Relaxed point defects in GeAs2Se4 (R-3m)

Each is one defect in a periodic cell, named by the atoms that it adds and removes. Nearby atoms may have rearranged, and its site needn't be the most stable one. Unless it was free, the lattice is the bulk crystal's, which may come from another functional.

V in place of one As atom (As13Ge7Se28V, charge +2), loosely relaxed in r2SCAN+rVV10:
49
Lattice="-9.5497 -3.3081 0 -7.6398 6.6162 0 -1.9099 -1.1027 -12.5644" pbc="T T T"
Ge -9.523 -1.125 -12.474
Ge -15.343 2.169 -12.494
Se -9.528 -3.311 -10.928
Se -11.444 -0.002 -10.901
Se -7.634 -0.012 -10.908
Se -15.285 0.061 -10.896
Se -3.823 -0.201 -10.83
Se -13.196 3.359 -10.815
Se -9.721 3.412 -10.832
V -11.389 4.428 -9.445
As -7.61 -2.144 -9.163
As -13.253 1.083 -9.168
As -11.529 -2.269 -9.128
As -5.751 1.034 -9.085
As -9.566 1.111 -9.146
As -7.537 4.405 -9.137
Se -5.614 -1.132 -7.861
Se -11.417 2.354 -7.878
Se -9.704 5.449 -7.881
Se -13.323 -1.093 -7.755
Se -9.506 -1.08 -7.798
Se -15.273 2.179 -7.788
Se -7.58 2.178 -7.744
Se -9.627 -3.276 -4.824
Se -3.891 -0.06 -4.808
Se -11.559 -0.02 -4.826
Se -7.656 -0.011 -4.773
Se -13.41 3.281 -4.83
Se -9.588 3.28 -4.793
Se -5.789 3.307 -4.792
As -13.402 1.089 -3.54
As -11.455 -2.217 -3.443
As -7.667 -2.167 -3.441
As -5.772 1.061 -3.351
As -9.554 1.183 -3.354
As -7.671 4.404 -3.383
As -11.47 4.466 -3.409
Se -9.552 -1.148 -1.618
Se -5.728 -1.073 -1.638
Se -15.298 2.236 -1.562
Se -11.426 2.166 -1.581
Se -7.688 2.225 -1.647
Se -9.571 5.508 -1.638
Se -3.832 2.186 -1.544
Ge -9.523 -3.3 -0.065
Ge -11.388 0.067 -0.109
Ge -5.625 3.303 -0.055
Ge -3.84 -0.013 -0.045
Ge -9.572 3.311 -0.017

V in place of one As atom (As13Ge7Se28V, atomic moments summing to 1.8 μB), loosely relaxed in r2SCAN+rVV10:
49
Lattice="-9.5497 -3.3081 0 -7.6398 6.6162 0 -1.9099 -1.1027 -12.5644" pbc="T T T"
Ge -5.738 -1.058 -12.546
Ge -15.322 2.199 -12.487
Ge -11.502 2.165 -12.462
Ge -9.6 -1.138 -12.446
Se -9.547 -3.339 -10.99
Se -11.434 -0.057 -10.982
Se -15.274 -0.007 -10.984
Se -13.248 3.254 -10.863
Se -7.639 -0.06 -10.838
Se -3.858 -0.146 -10.844
Se -9.622 3.269 -10.784
As -5.585 1.012 -9.251
V -11.462 4.398 -9.312
As -9.558 1.346 -9.197
As -7.669 -1.991 -9.142
As -11.389 -2.283 -8.966
As -13.367 1.124 -9.035
As -7.553 4.351 -9.034
Se -5.625 -1.071 -7.861
Se -7.648 2.23 -7.757
Se -11.467 2.306 -7.804
Se -9.583 5.43 -7.782
Se -13.285 -1.197 -7.709
Se -9.474 -1.196 -7.701
Se -15.21 2.062 -7.693
Se -11.557 -0.019 -4.89
Se -13.428 3.256 -4.914
Se -9.632 -3.345 -4.839
Se -3.818 -0.054 -4.801
Se -7.655 -0.04 -4.834
Se -9.556 3.263 -4.82
Se -5.808 3.283 -4.809
As -13.388 1.147 -3.632
As -11.515 -2.257 -3.48
As -7.644 -2.098 -3.504
As -9.6 1.264 -3.411
As -7.707 4.441 -3.424
As -5.855 1.2 -3.261
As -11.509 4.595 -3.304
Se -5.712 -1.117 -1.708
Se -7.657 2.172 -1.72
Se -9.592 5.515 -1.702
Se -9.511 -1.166 -1.62
Se -15.292 2.187 -1.585
Se -11.42 2.171 -1.626
Se -3.853 2.157 -1.584
Ge -9.483 -3.219 -0.138
Ge -11.415 0.111 -0.079
Ge -5.66 3.389 -0.11

V in place of one As atom (As13Ge7Se28V, charge -2), loosely relaxed in r2SCAN+rVV10:
49
Lattice="-9.5497 -3.3081 0 -7.6398 6.6162 0 -1.9099 -1.1027 -12.5644" pbc="T T T"
Ge -9.587 5.448 -12.508
Ge -5.754 -1.109 -12.371
Se -9.511 -3.3 -11.057
Se -11.367 -0.051 -11.115
Se -15.261 0.014 -11.085
Se -7.615 0.019 -10.991
Se -9.648 3.449 -11.007
Se -3.795 -0.179 -10.916
Se -13.167 3.366 -10.873
As -12.9 0.794 -9.342
V -11.416 4.241 -9.303
As -5.86 1.109 -9.206
As -11.271 -2.375 -9.072
As -7.737 -2.299 -9.061
As -7.392 4.342 -9.044
As -10.743 1.824 -8.6
Se -5.657 -0.983 -7.973
Se -13.144 -1.13 -7.862
Se -9.58 5.36 -7.912
Se -9.514 -1.253 -7.792
Se -15.229 2.204 -7.766
Se -7.43 2.275 -7.739
Se -11.919 3.207 -7.155
Se -3.861 -0.043 -4.891
Se -9.603 3.347 -4.852
Se -9.622 -3.347 -4.85
Se -11.503 -0.034 -4.838
Se -7.678 -0.014 -4.839
Se -5.745 3.276 -4.828
Se -13.553 3.31 -4.732
As -11.484 -2.323 -3.559
As -9.551 0.947 -3.392
As -5.767 1.102 -3.444
As -11.395 4.334 -3.395
As -7.745 4.355 -3.368
As -7.638 -2.291 -3.326
As -13.448 0.994 -3.35
Se -5.719 -1.093 -1.69
Se -9.571 -1.034 -1.69
Se -15.279 2.212 -1.688
Se -11.445 2.198 -1.668
Se -7.657 2.214 -1.719
Se -3.87 2.194 -1.682
Se -9.557 5.493 -1.749
Ge -7.552 -0.157 -0.15
Ge -11.389 -0.016 -0.042
Ge -13.399 3.194 -0.034
Ge -5.647 3.201 -0.017
Ge -9.497 3.304 -0.022

V in place of one As atom (As13Ge7Se28V, charge -4), loosely relaxed in r2SCAN+rVV10:
49
Lattice="-9.5497 -3.3081 0 -7.6398 6.6162 0 -1.9099 -1.1027 -12.5644" pbc="T T T"
Ge -13.314 -1.129 -12.562
Ge -15.33 2.122 -12.553
Ge -5.806 -1.066 -12.475
Ge -7.553 2.134 -12.532
Se -11.414 -0.021 -11.164
Se -9.538 -3.347 -11.088
Se -3.822 -0.042 -11.064
Se -7.695 0.055 -11.051
Se -9.748 3.395 -11.058
Se -13.265 3.47 -11.058
Se -15.22 0.012 -11.033
V -11.487 3.898 -9.269
As -7.847 -2.315 -9.077
As -5.534 1.028 -9.132
As -7.418 4.235 -9.067
As -11.44 -2.449 -9.014
As -12.408 1.476 -9.027
As -10.158 1.894 -8.446
Se -5.613 -1.196 -7.994
Se -9.682 5.221 -7.931
Se -13.217 -1.372 -7.788
Se -15.375 2.202 -7.796
Se -9.602 -1.317 -7.738
Se -7.102 2.262 -7.654
Se -11.846 2.73 -6.998
Se -9.681 -3.378 -4.862
Se -11.548 -0.028 -4.874
Se -7.721 0.045 -4.873
Se -3.906 -0.037 -4.888
Se -9.542 3.32 -4.862
Se -5.722 3.347 -4.841
Se -13.576 3.389 -4.775
As -11.511 -2.284 -3.49
As -5.782 1.121 -3.513
As -13.394 0.983 -3.378
As -9.527 1.087 -3.417
As -7.782 4.436 -3.398
As -7.643 -2.252 -3.275
As -11.563 4.396 -3.344
Se -5.73 -1.094 -1.759
Se -3.89 2.267 -1.753
Se -9.592 5.53 -1.778
Se -9.624 -1.077 -1.726
Se -11.473 2.235 -1.724
Se -7.673 2.196 -1.734
Se -15.301 2.277 -1.705
Ge -9.544 3.205 -0.089
Ge -7.648 -0.033 -0.044
Ge -7.685 6.564 -0.028

V in place of one As atom (As13Ge7Se28V, charge -3, atomic moments summing to 1.1 μB), loosely relaxed in r2SCAN+rVV10:
49
Lattice="-9.5497 -3.3081 0 -7.6398 6.6162 0 -1.9099 -1.1027 -12.5644" pbc="T T T"
Ge -9.577 5.455 -12.501
Ge -5.754 -1.126 -12.384
Se -11.376 -0.054 -11.119
Se -15.263 0.009 -11.086
Se -9.504 -3.29 -11.047
Se -7.644 0.011 -11.018
Se -13.22 3.366 -10.953
Se -9.633 3.452 -11.013
Se -3.808 -0.15 -10.925
As -12.915 0.772 -9.313
As -5.815 1.123 -9.16
V -11.401 4.258 -9.244
As -11.232 -2.409 -9.084
As -7.694 -2.29 -9.053
As -7.388 4.352 -9.06
As -10.752 1.727 -8.552
Se -5.663 -0.992 -7.923
Se -9.498 5.375 -7.864
Se -9.486 -1.256 -7.786
Se -13.199 -1.163 -7.839
Se -15.144 2.201 -7.78
Se -7.458 2.28 -7.751
Se -11.856 3.123 -7.074
Se -9.617 -3.347 -4.851
Se -7.721 0.013 -4.854
Se -3.858 -0.041 -4.898
Se -5.727 3.278 -4.855
Se -9.609 3.369 -4.865
Se -11.507 -0.033 -4.85
Se -13.574 3.354 -4.759
As -11.483 -2.32 -3.542
As -5.792 1.124 -3.465
As -9.557 0.945 -3.406
As -13.446 0.964 -3.351
As -11.43 4.343 -3.43
As -7.765 4.382 -3.372
As -7.622 -2.294 -3.3
Se -9.548 5.494 -1.769
Se -5.736 -1.095 -1.709
Se -9.603 -1.033 -1.711
Se -15.29 2.228 -1.691
Se -11.47 2.203 -1.667
Se -7.642 2.206 -1.733
Se -3.88 2.229 -1.736
Ge -7.553 -0.12 -0.144
Ge -11.402 -0.033 -0.04
Ge -13.368 3.2 -0.03
Ge -5.674 3.207 -0.008
Ge -9.522 3.303 -0.003

V in place of one As atom (As13Ge7Se28V, charge -1, atomic moments summing to 2.5 μB), loosely relaxed in r2SCAN+rVV10:
49
Lattice="-9.5497 -3.3081 0 -7.6398 6.6162 0 -1.9099 -1.1027 -12.5644" pbc="T T T"
Ge -9.602 -1.14 -12.458
Ge -5.718 -1.127 -12.475
Ge -15.278 2.184 -12.5
Ge -11.497 2.149 -12.432
Se -9.558 -3.316 -10.987
Se -15.291 -0.001 -11.013
Se -11.447 -0.036 -11.005
Se -13.262 3.29 -10.938
Se -7.645 -0.075 -10.834
Se -3.855 -0.102 -10.849
Se -9.621 3.25 -10.777
As -5.544 1.027 -9.255
V -11.445 4.415 -9.263
As -9.553 1.347 -9.199
As -7.639 -1.963 -9.13
As -11.306 -2.327 -8.98
As -13.349 1.051 -8.953
As -7.515 4.351 -9.022
Se -5.647 -1.024 -7.847
Se -7.662 2.249 -7.759
Se -11.468 2.271 -7.792
Se -9.522 5.45 -7.772
Se -13.263 -1.193 -7.68
Se -9.459 -1.222 -7.682
Se -15.188 2.04 -7.652
Se -11.563 0.026 -4.892
Se -7.737 -0.034 -4.874
Se -13.458 3.336 -4.904
Se -9.562 3.255 -4.854
Se -9.624 -3.367 -4.829
Se -3.827 -0.067 -4.808
Se -5.781 3.296 -4.795
As -13.372 1.098 -3.572
As -7.652 -2.106 -3.532
As -9.61 1.215 -3.516
As -11.514 -2.331 -3.428
As -7.697 4.421 -3.4
As -11.574 4.571 -3.346
As -5.838 1.225 -3.218
Se -5.722 -1.106 -1.721
Se -7.65 2.173 -1.732
Se -3.875 2.219 -1.689
Se -9.594 5.543 -1.744
Se -9.557 -1.162 -1.613
Se -15.314 2.203 -1.59
Se -11.451 2.179 -1.615
Ge -9.499 -3.201 -0.132
Ge -11.444 0.11 -0.089
Ge -5.669 3.398 -0.121

V in place of one As atom (As13Ge7Se28V, charge +1, atomic moments summing to 1.1 μB), loosely relaxed in r2SCAN+rVV10:
49
Lattice="-9.5497 -3.3081 0 -7.6398 6.6162 0 -1.9099 -1.1027 -12.5644" pbc="T T T"
Ge -11.459 2.192 -12.554
Ge -9.556 -1.108 -12.496
Ge -15.311 2.176 -12.525
Se -9.548 -3.313 -10.933
Se -3.822 -0.131 -10.85
Se -15.284 0.013 -10.945
Se -11.445 0.007 -10.934
Se -7.637 0 -10.928
Se -13.27 3.348 -10.88
Se -9.645 3.373 -10.861
V -11.43 4.425 -9.363
As -7.607 -2.165 -9.163
As -13.32 1.104 -9.151
As -9.554 1.109 -9.183
As -11.459 -2.275 -9.147
As -5.715 1.069 -9.126
As -7.594 4.414 -9.147
Se -5.611 -1.106 -7.86
Se -11.435 2.307 -7.885
Se -9.572 5.484 -7.858
Se -13.331 -1.093 -7.769
Se -9.483 -1.072 -7.803
Se -15.242 2.221 -7.787
Se -7.601 2.203 -7.774
Se -9.619 -3.302 -4.814
Se -11.558 -0.027 -4.806
Se -7.65 -0.016 -4.771
Se -3.86 -0.046 -4.798
Se -13.43 3.271 -4.813
Se -9.592 3.279 -4.789
Se -5.797 3.299 -4.784
As -13.399 1.087 -3.477
As -11.486 -2.227 -3.414
As -7.663 -2.197 -3.414
As -9.551 1.148 -3.361
As -11.472 4.447 -3.38
As -7.678 4.41 -3.393
As -5.772 1.083 -3.348
Se -7.666 2.203 -1.658
Se -9.546 -1.137 -1.608
Se -5.722 -1.083 -1.631
Se -15.303 2.234 -1.581
Se -11.443 2.184 -1.596
Se -3.828 2.204 -1.582
Se -9.584 5.513 -1.639
Ge -11.423 0.054 -0.059
Ge -3.837 -0.016 -0.015
Ge -17.181 3.308 -0.026
Ge -5.666 3.306 -0.022
